Relaxed structures from a DFT study of AlI3 adsorbed on Cu(111)

They can include metastable forms and reference structures, such as a clean host or a free molecule. Learned potentials proposed many of the starting structures, and made any amorphous part.

A slab (AlCu64I3), relaxed in rev-vdW-DF2 with the first 32 atoms held:
68
Lattice="10.2041 0 0 -5.102 8.837 0 0 0 22.5" pbc="T T F"
Cu 1.276 0.736 6
Cu 3.826 0.736 6
Cu 6.378 0.736 6
Cu 8.929 0.736 6
Cu 0 2.946 6
Cu 2.551 2.946 6
Cu 5.102 2.946 6
Cu 7.653 2.946 6
Cu -1.276 5.155 6
Cu 1.275 5.155 6
Cu 3.826 5.155 6
Cu 6.378 5.155 6
Cu -2.551 7.364 6
Cu 0 7.364 6
Cu 2.551 7.364 6
Cu 5.102 7.364 6
Cu 0 0 8.083
Cu 2.551 0 8.083
Cu 5.102 0 8.083
Cu 7.653 0 8.083
Cu -1.276 2.209 8.083
Cu 1.275 2.209 8.083
Cu 3.826 2.209 8.083
Cu 6.378 2.209 8.083
Cu -2.551 4.418 8.083
Cu 0 4.418 8.083
Cu 2.551 4.418 8.083
Cu 5.102 4.418 8.083
Cu -3.827 6.628 8.083
Cu -1.276 6.628 8.083
Cu 1.276 6.628 8.083
Cu 3.826 6.628 8.083
Cu 2.525 1.493 10.148
Cu 5.074 1.5 10.149
Cu 7.625 1.484 10.146
Cu 3.802 3.699 10.146
Cu 6.359 3.701 10.124
Cu 2.526 5.906 10.142
Cu 5.074 5.903 10.144
Cu 1.243 8.118 10.144
Cu -0.038 1.495 10.16
Cu -1.307 3.706 10.174
Cu 1.231 3.693 10.169
Cu -2.585 5.907 10.16
Cu -0.034 5.911 10.156
Cu -3.847 8.111 10.161
Cu -1.316 8.11 10.162
Cu 3.791 8.135 10.159
Cu 6.317 0.74 12.198
Cu 8.889 0.724 12.246
Cu 1.257 0.758 12.193
Cu 3.79 0.773 12.209
Cu 2.526 2.97 12.209
Cu 5.06 2.971 12.235
Cu 7.591 2.952 12.182
Cu -1.288 5.208 12.219
Cu 1.254 5.184 12.207
Cu 3.776 5.18 12.233
Cu 6.303 5.17 12.204
Cu -0.025 7.404 12.202
Cu 2.504 7.377 12.207
Cu 5.049 7.381 12.188
Cu -0.011 2.98 12.256
Cu -2.592 7.409 12.257
Al 6.387 3.694 14.235
I 8.928 2.184 14.594
I -2.454 6.116 14.693
I 5.147 3.101 16.332

A slab (AlCu64I3), relaxed in rev-vdW-DF2 with the first 32 atoms held:
68
Lattice="10.2041 0 0 -5.102 8.837 0 0 0 22.5" pbc="T T F"
Cu 1.276 0.736 6
Cu 3.826 0.736 6
Cu 6.378 0.736 6
Cu 8.929 0.736 6
Cu 0 2.946 6
Cu 2.551 2.946 6
Cu 5.102 2.946 6
Cu 7.653 2.946 6
Cu -1.276 5.155 6
Cu 1.275 5.155 6
Cu 3.826 5.155 6
Cu 6.378 5.155 6
Cu -2.551 7.364 6
Cu 0 7.364 6
Cu 2.551 7.364 6
Cu 5.102 7.364 6
Cu 0 0 8.083
Cu 2.551 0 8.083
Cu 5.102 0 8.083
Cu 7.653 0 8.083
Cu -1.276 2.209 8.083
Cu 1.275 2.209 8.083
Cu 3.826 2.209 8.083
Cu 6.378 2.209 8.083
Cu -2.551 4.418 8.083
Cu 0 4.418 8.083
Cu 2.551 4.418 8.083
Cu 5.102 4.418 8.083
Cu -3.827 6.628 8.083
Cu -1.276 6.628 8.083
Cu 1.276 6.628 8.083
Cu 3.826 6.628 8.083
Cu -0.038 1.484 10.131
Cu 2.532 1.487 10.148
Cu 7.626 1.493 10.149
Cu 1.247 3.703 10.131
Cu -0.037 5.907 10.143
Cu 1.244 8.118 10.146
Cu 3.796 8.119 10.148
Cu 5.061 1.496 10.182
Cu -1.296 3.691 10.152
Cu 3.796 3.703 10.159
Cu 6.336 3.696 10.158
Cu -2.584 5.925 10.163
Cu 2.531 5.901 10.167
Cu 5.066 5.899 10.158
Cu -3.851 8.122 10.158
Cu -1.314 8.116 10.156
Cu 3.803 0.739 12.228
Cu 1.2 0.766 12.191
Cu 6.354 0.751 12.21
Cu 8.881 0.756 12.219
Cu 2.49 2.987 12.179
Cu 7.623 2.965 12.211
Cu -1.312 5.166 12.209
Cu 1.213 5.189 12.196
Cu 6.348 5.179 12.194
Cu -0.021 7.374 12.195
Cu 2.508 7.397 12.219
Cu 5.046 7.388 12.19
Cu -0.038 2.958 12.251
Cu 5.082 2.963 12.254
Cu 3.786 5.208 12.251
Cu -2.598 7.373 12.264
Al 1.379 2.182 14.24
I 3.799 3.747 14.624
I -2.438 8.597 14.756
I -0.024 2.764 16.238

A slab (AlCu64I3), relaxed in rev-vdW-DF2 with the first 32 atoms held:
68
Lattice="10.2041 0 0 -5.102 8.837 0 0 0 22.5" pbc="T T F"
Cu 1.276 0.736 6
Cu 3.826 0.736 6
Cu 6.378 0.736 6
Cu 8.929 0.736 6
Cu 0 2.946 6
Cu 2.551 2.946 6
Cu 5.102 2.946 6
Cu 7.653 2.946 6
Cu -1.276 5.155 6
Cu 1.275 5.155 6
Cu 3.826 5.155 6
Cu 6.378 5.155 6
Cu -2.551 7.364 6
Cu 0 7.364 6
Cu 2.551 7.364 6
Cu 5.102 7.364 6
Cu 0 0 8.083
Cu 2.551 0 8.083
Cu 5.102 0 8.083
Cu 7.653 0 8.083
Cu -1.276 2.209 8.083
Cu 1.275 2.209 8.083
Cu 3.826 2.209 8.083
Cu 6.378 2.209 8.083
Cu -2.551 4.418 8.083
Cu 0 4.418 8.083
Cu 2.551 4.418 8.083
Cu 5.102 4.418 8.083
Cu -3.827 6.628 8.083
Cu -1.276 6.628 8.083
Cu 1.276 6.628 8.083
Cu 3.826 6.628 8.083
Cu -0.032 1.487 10.131
Cu 2.53 1.482 10.148
Cu 7.621 1.497 10.143
Cu 1.247 3.709 10.13
Cu -0.031 5.905 10.149
Cu 2.52 5.908 10.148
Cu 1.244 8.119 10.146
Cu 5.069 1.498 10.156
Cu -1.294 3.696 10.151
Cu 3.796 3.693 10.158
Cu 6.332 3.694 10.163
Cu -2.584 5.92 10.158
Cu 5.077 5.919 10.158
Cu -3.86 8.117 10.159
Cu -1.316 8.124 10.182
Cu 3.808 8.113 10.167
Cu 6.358 0.75 12.196
Cu 1.209 0.769 12.178
Cu 3.812 0.755 12.228
Cu 8.867 0.773 12.196
Cu 2.487 2.995 12.19
Cu 7.625 2.972 12.209
Cu -1.307 5.171 12.211
Cu 1.234 5.186 12.219
Cu 3.778 5.191 12.19
Cu 6.342 5.168 12.194
Cu -0.025 7.377 12.21
Cu 2.501 7.385 12.219
Cu -0.03 2.972 12.251
Cu 5.071 2.981 12.264
Cu -2.576 7.372 12.254
Cu 5.036 7.372 12.252
Al 1.352 2.132 14.239
I -3.896 8.092 14.624
I 4.091 2.23 14.756
I 0.141 3.058 16.233

A slab (AlCu64I3), relaxed in rev-vdW-DF2 with the first 32 atoms held:
68
Lattice="10.2041 0 0 -5.102 8.837 0 0 0 22.5" pbc="T T F"
Cu 1.276 0.736 6
Cu 3.826 0.736 6
Cu 6.378 0.736 6
Cu 8.929 0.736 6
Cu 0 2.946 6
Cu 2.551 2.946 6
Cu 5.102 2.946 6
Cu 7.653 2.946 6
Cu -1.276 5.155 6
Cu 1.275 5.155 6
Cu 3.826 5.155 6
Cu 6.378 5.155 6
Cu -2.551 7.364 6
Cu 0 7.364 6
Cu 2.551 7.364 6
Cu 5.102 7.364 6
Cu 0 0 8.083
Cu 2.551 0 8.083
Cu 5.102 0 8.083
Cu 7.653 0 8.083
Cu -1.276 2.209 8.083
Cu 1.275 2.209 8.083
Cu 3.826 2.209 8.083
Cu 6.378 2.209 8.083
Cu -2.551 4.418 8.083
Cu 0 4.418 8.083
Cu 2.551 4.418 8.083
Cu 5.102 4.418 8.083
Cu -3.827 6.628 8.083
Cu -1.276 6.628 8.083
Cu 1.276 6.628 8.083
Cu 3.826 6.628 8.083
Cu 5.069 1.502 10.121
Cu 7.615 1.49 10.149
Cu -1.305 3.705 10.139
Cu 6.348 3.707 10.144
Cu -0.03 5.914 10.138
Cu -1.303 8.118 10.143
Cu 1.24 8.12 10.15
Cu 3.794 8.116 10.148
Cu -0.019 1.487 10.167
Cu 2.523 1.489 10.163
Cu 1.252 3.697 10.158
Cu 3.791 3.696 10.177
Cu -2.597 5.902 10.155
Cu 2.535 5.905 10.168
Cu 5.074 5.9 10.163
Cu -3.851 8.13 10.167
Cu 3.813 0.73 12.19
Cu 6.33 0.761 12.237
Cu 8.875 0.756 12.215
Cu -0.059 2.98 12.202
Cu 2.477 2.975 12.234
Cu 5.087 2.96 12.182
Cu 7.643 2.962 12.192
Cu -1.304 5.182 12.206
Cu 1.225 5.191 12.209
Cu 6.367 5.195 12.246
Cu -2.58 7.379 12.19
Cu -0.036 7.376 12.222
Cu 2.506 7.398 12.216
Cu 5.056 7.401 12.194
Cu 1.224 0.749 12.266
Cu 3.769 5.194 12.256
Al 4.985 1.569 14.238
I 5.144 4.449 14.624
I 2.237 1.523 14.74
I 6.157 0.637 16.252

A slab (AlCu64I3), relaxed in rev-vdW-DF2 with the first 32 atoms held:
68
Lattice="10.2041 0 0 -5.102 8.837 0 0 0 22.5" pbc="T T F"
Cu 1.276 0.736 6
Cu 3.826 0.736 6
Cu 6.378 0.736 6
Cu 8.929 0.736 6
Cu 0 2.946 6
Cu 2.551 2.946 6
Cu 5.102 2.946 6
Cu 7.653 2.946 6
Cu -1.276 5.155 6
Cu 1.275 5.155 6
Cu 3.826 5.155 6
Cu 6.378 5.155 6
Cu -2.551 7.364 6
Cu 0 7.364 6
Cu 2.551 7.364 6
Cu 5.102 7.364 6
Cu 0 0 8.083
Cu 2.551 0 8.083
Cu 5.102 0 8.083
Cu 7.653 0 8.083
Cu -1.276 2.209 8.083
Cu 1.275 2.209 8.083
Cu 3.826 2.209 8.083
Cu 6.378 2.209 8.083
Cu -2.551 4.418 8.083
Cu 0 4.418 8.083
Cu 2.551 4.418 8.083
Cu 5.102 4.418 8.083
Cu -3.827 6.628 8.083
Cu -1.276 6.628 8.083
Cu 1.276 6.628 8.083
Cu 3.826 6.628 8.083
Cu -1.3 3.701 10.144
Cu 1.25 3.689 10.124
Cu 3.803 3.7 10.146
Cu -2.576 5.905 10.142
Cu -0.026 5.904 10.147
Cu 2.514 5.902 10.149
Cu 5.071 5.911 10.143
Cu 1.245 8.113 10.148
Cu -0.031 1.495 10.16
Cu 2.514 1.488 10.175
Cu 5.064 1.495 10.16
Cu 7.634 1.486 10.161
Cu 6.33 3.696 10.159
Cu -3.861 8.121 10.155
Cu -1.307 8.134 10.169
Cu 3.798 8.131 10.162
Cu 1.223 0.721 12.219
Cu 6.349 0.742 12.193
Cu -0.05 3.003 12.204
Cu 2.514 2.996 12.183
Cu 5.093 2.986 12.246
Cu 7.612 2.983 12.188
Cu -1.323 5.187 12.233
Cu 1.233 5.179 12.235
Cu 3.793 5.206 12.197
Cu 6.343 5.189 12.207
Cu -2.587 7.369 12.207
Cu -0.033 7.374 12.209
Cu 2.501 7.377 12.209
Cu 5.054 7.366 12.202
Cu 3.791 0.729 12.257
Cu 8.869 0.75 12.257
Al 1.268 3.67 14.236
I 3.849 2.221 14.592
I -0.15 1.282 14.693
I 1.17 5.04 16.334
